Relaxed crystal structures

Sr10Nb6O25 (P-6), relaxed in r2SCAN+rVV10:
{"group": "P-6", "cell": {"a": 10.497, "c": 7.391}, "sites": [["Sr", "2g", 0, 0, 0.2418], ["Sr", "2h", "1/3", "2/3", 0.2554], ["Sr", "3j", 0.4473, 0.1053, 0], ["Sr", "3k", 0.3961, 0.3359, 0.5], ["Nb", "3j", 0.084, 0.7153, 0], ["Nb", "3k", 0.0272, 0.3026, 0.5], ["O", "1e", "2/3", "1/3", 0], ["O", "3j", 0.0122, 0.8434, 0], ["O", "3j", 0.1877, 0.4754, 0], ["O", "3k", 0.0692, 0.872, 0.5], ["O", "3k", 0.1554, 0.5035, 0.5], ["O", "6l", 0.0226, 0.5934, 0.1989], ["O", "6l", 0.3403, 0.1008, 0.3079]]}

Sr6Nb2O11 (P1), relaxed in r2SCAN+rVV10:
{"group": "P1", "cell": {"a": 5.866, "b": 6.083, "c": 8.395, "alpha": 90.57, "beta": 90.07, "gamma": 90.93}, "sites": [["Nb", "1a", 0, 0, 0], ["Nb", "1a", 0.5001, 0.4884, 0.4775], ["Sr", "1a", 0.0118, -0.0093, 0.5033], ["Sr", "1a", 0.4967, 0.5036, -0.0004], ["Sr", "1a", 0.5089, 0.9656, 0.227], ["Sr", "1a", 0.9729, 0.4417, 0.2366], ["Sr", "1a", 0.4914, 0.0303, 0.7644], ["Sr", "1a", 0.0447, 0.5541, 0.7498], ["O", "1a", 0.1029, 0.0531, 0.2264], ["O", "1a", 0.3893, 0.5442, 0.2737], ["O", "1a", 0.896, 0.9417, 0.7787], ["O", "1a", 0.7224, 0.1888, 0.0346], ["O", "1a", 0.795, 0.6315, 0.4962], ["O", "1a", 0.271, 0.8169, 0.9553], ["O", "1a", 0.2897, 0.3008, 0.5941], ["O", "1a", 0.1727, 0.2723, 0.9429], ["O", "1a", 0.3505, 0.7367, 0.5877], ["O", "1a", 0.8138, 0.7382, 0.0746], ["O", "1a", 0.6769, 0.218, 0.4361]]}

Sr5Nb2O10 (C2), relaxed in r2SCAN:
{"group": "C2", "cell": {"a": 10.037, "b": 5.822, "c": 9.158, "beta": 110.31}, "sites": [["Sr", "2a", 0, 0, 0], ["Sr", "4c", 0.0854, 0.5018, 0.7563], ["Sr", "4c", 0.1427, 0.0415, 0.4564], ["Nb", "4c", 0.2113, 0.5007, 0.1511], ["O", "2a", 0, 0.5536, 0], ["O", "2b", 0, 0.3619, 0.5], ["O", "4c", 0.0986, 0.9281, 0.7189], ["O", "4c", 0.1338, 0.2461, 0.2294], ["O", "4c", 0.1842, 0.7174, 0.2914], ["O", "4c", 0.2328, 0.2358, 0.9816]]}

Sr5Nb2O10 (C2), relaxed in r2SCAN+rVV10:
{"group": "C2", "cell": {"a": 9.968, "b": 5.793, "c": 9.139, "beta": 110.3}, "sites": [["Sr", "2a", 0, 0, 0], ["Sr", "4c", 0.0861, 0.5013, 0.7562], ["Sr", "4c", 0.1444, 0.0398, 0.4584], ["Nb", "4c", 0.2117, 0.5004, 0.1506], ["O", "2a", 0, 0.5529, 0], ["O", "2b", 0, 0.3638, 0.5], ["O", "4c", 0.0968, 0.9294, 0.7192], ["O", "4c", 0.1347, 0.247, 0.2319], ["O", "4c", 0.1848, 0.7215, 0.2896], ["O", "4c", 0.2321, 0.2364, 0.9831]]}

Sr5Nb2O10 (C2221), relaxed in r2SCAN:
{"group": "C222_1", "cell": {"a": 5.952, "b": 10.237, "c": 17.246}, "sites": [["Sr", "4b", 0, 0.3697, 0.25], ["Sr", "8c", 1.011, 0.0143, 0.1302], ["Sr", "8c", 0.4812, 0.847, 0.0272], ["Nb", "8c", 0.5287, 0.1856, 0.1654], ["O", "4a", 0.1702, 0, 0], ["O", "4b", 0, 0.8337, 0.25], ["O", "8c", 0.2921, 0.0998, 0.2293], ["O", "8c", 0.5933, 0.0305, 0.1082], ["O", "8c", 0.3543, 0.274, 0.0921], ["O", "8c", 0.824, 0.2542, 0.1409]]}

Sr5Nb2O10 (P21), relaxed in r2SCAN+rVV10:
{"group": "P2_1", "cell": {"a": 5.91, "b": 17.282, "c": 5.861, "beta": 120.26}, "sites": [["Sr", "2a", 0.6933, 0.25, 0.3536], ["Sr", "2a", 0.0105, 0.125, 0.0292], ["Sr", "2a", 0.0052, 0.3619, -0.0038], ["Sr", "2a", 0.7106, 0.0183, 0.3338], ["Sr", "2a", 0.6697, 0.4669, 0.3643], ["Nb", "2a", 0.3707, 0.1567, 0.7164], ["Nb", "2a", 0.351, 0.3251, 0.6603], ["O", "2a", 0.0055, -0.0075, 0.1632], ["O", "2a", 0.1036, 0.088, 0.6732], ["O", "2a", 0.5333, 0.0923, 0.5825], ["O", "2a", 0.6039, 0.1333, 0.0838], ["O", "2a", 0.01, 0.3706, 0.465], ["O", "2a", 0.5324, 0.3996, 0.9227], ["O", "2a", 0.4397, 0.3612, 0.4039], ["O", "2a", 0.659, 0.249, 0.7851], ["O", "2a", 0.1659, 0.2221, 0.3985], ["O", "2a", 0.2493, 0.2538, 0.8716]]}

Sr13Nb4O23 (C2), relaxed in r2SCAN:
{"group": "C2", "cell": {"a": 10.228, "b": 5.869, "c": 21.648, "beta": 108.11}, "sites": [["Sr", "2a", 0, 0, 0], ["Sr", "4c", 0.9025, 0.4953, 0.1009], ["Sr", "4c", 0.1213, 0.0368, 0.1934], ["Sr", "4c", 0.8253, 0.0372, 0.2198], ["Sr", "4c", 0.0469, 0.486, 0.3135], ["Sr", "4c", 0.9264, -0.0113, 0.3852], ["Sr", "4c", 0.6581, 0.9921, 0.4866], ["Nb", "4c", 0.2043, 0.4954, 0.0621], ["Nb", "4c", 0.741, 0.4922, 0.3562], ["O", "2a", 0, 0.547, 0], ["O", "4c", 0.2292, 0.2222, 0.9941], ["O", "4c", 0.8875, 0.9243, 0.1162], ["O", "4c", 0.1265, 0.2539, 0.0997], ["O", "4c", 0.1745, 0.7254, 0.1175], ["O", "4c", 0.9742, 0.3538, 0.2066], ["O", "4c", 0.0516, 0.9174, 0.3001], ["O", "4c", 0.8161, 0.2901, 0.3044], ["O", "4c", 0.756, 0.7537, 0.3017], ["O", "4c", 0.9293, 0.5848, 0.418], ["O", "4c", 0.6557, 0.674, 0.4143], ["O", "4c", 0.7525, 0.2207, 0.4178]]}

Sr5Nb2O10 (P1), relaxed in r2SCAN+rVV10:
{"group": "P1", "cell": {"a": 5.883, "b": 5.871, "c": 17.092, "alpha": 81.36, "beta": 99.52, "gamma": 119.55}, "sites": [["Sr", "1a", 0, 0, 0], ["Sr", "1a", 0.6319, 0.3446, 0.9609], ["Sr", "1a", 0.6717, 0.172, 0.1789], ["Sr", "1a", 0.0026, 0.8329, 0.2149], ["Sr", "1a", 0.4, 0.4912, 0.3188], ["Sr", "1a", 0.0972, 0.8067, 0.423], ["Sr", "1a", 0.4882, 0.446, 0.521], ["Sr", "1a", 0.867, 0.0987, 0.5862], ["Sr", "1a", 0.5492, 0.3775, 0.7408], ["Sr", "1a", 0.2674, 0.6872, 0.8573], ["Nb", "1a", 0.2571, 0.585, 0.087], ["Nb", "1a", 0.748, 0.1433, 0.3737], ["Nb", "1a", 0.2141, 0.749, 0.6585], ["Nb", "1a", 0.9144, 0.0392, 0.8043], ["O", "1a", 0.053, 0.2081, 0.1207], ["O", "1a", 0.3299, 0.5004, 0.9952], ["O", "1a", 0.3995, 0.9635, 0.0507], ["O", "1a", 0.5015, 0.6654, 0.1772], ["O", "1a", 0.9249, 0.5885, 0.0866], ["O", "1a", 0.9556, 0.4491, 0.2951], ["O", "1a", 0.4164, 0.0733, 0.297], ["O", "1a", 0.82, 0.9272, 0.3122], ["O", "1a", 0.0701, 0.2074, 0.4468], ["O", "1a", 0.5334, 0.8382, 0.443], ["O", "1a", 0.696, 0.3857, 0.426], ["O", "1a", 0.2943, 0.5108, 0.6216], ["O", "1a", 0.9327, 0.7046, 0.5813], ["O", "1a", 0.457, 0.0751, 0.6138], ["O", "1a", 0.092, 0.9213, 0.729], ["O", "1a", 0.555, 0.8192, 0.7475], ["O", "1a", -0.0178, 0.3782, 0.7363], ["O", "1a", 0.2684, 0.2369, 0.8575], ["O", "1a", 0.7473, 0.116, 0.8783], ["O", "1a", 0.8806, 0.7295, 0.8768]]}

Sr5Nb2O10 (Pc), relaxed in r2SCAN+rVV10:
{"group": "Pc", "cell": {"a": 9.237, "b": 5.782, "c": 10.011, "beta": 112.04}, "sites": [["Sr", "2a", 0, 0.7707, 0], ["Sr", "2a", 0.7606, 0.2667, 0.078], ["Sr", "2a", 0.2517, 0.2491, 0.9103], ["Sr", "2a", 0.4618, 0.7747, 0.1374], ["Sr", "2a", 0.5504, 0.7567, 0.8243], ["Nb", "2a", 0.1582, 0.2597, 0.2207], ["Nb", "2a", 0.8572, 0.256, 0.7805], ["O", "2a", 0.5078, 0.183, 0.0699], ["O", "2a", 0.0326, 0.2471, 1.0058], ["O", "2a", 0.232, 0.2599, 0.4285], ["O", "2a", 0.7092, 0.2749, 0.5901], ["O", "2a", 0.2849, 1.003, 0.2161], ["O", "2a", 0.3063, 0.4849, 0.2183], ["O", "2a", 0.7734, 0.5204, 0.8442], ["O", "2a", 0.7411, 0.0514, 0.852], ["O", "2a", 0.9845, 0.007, 0.2397], ["O", "2a", 0.0043, 0.523, 0.2279]]}
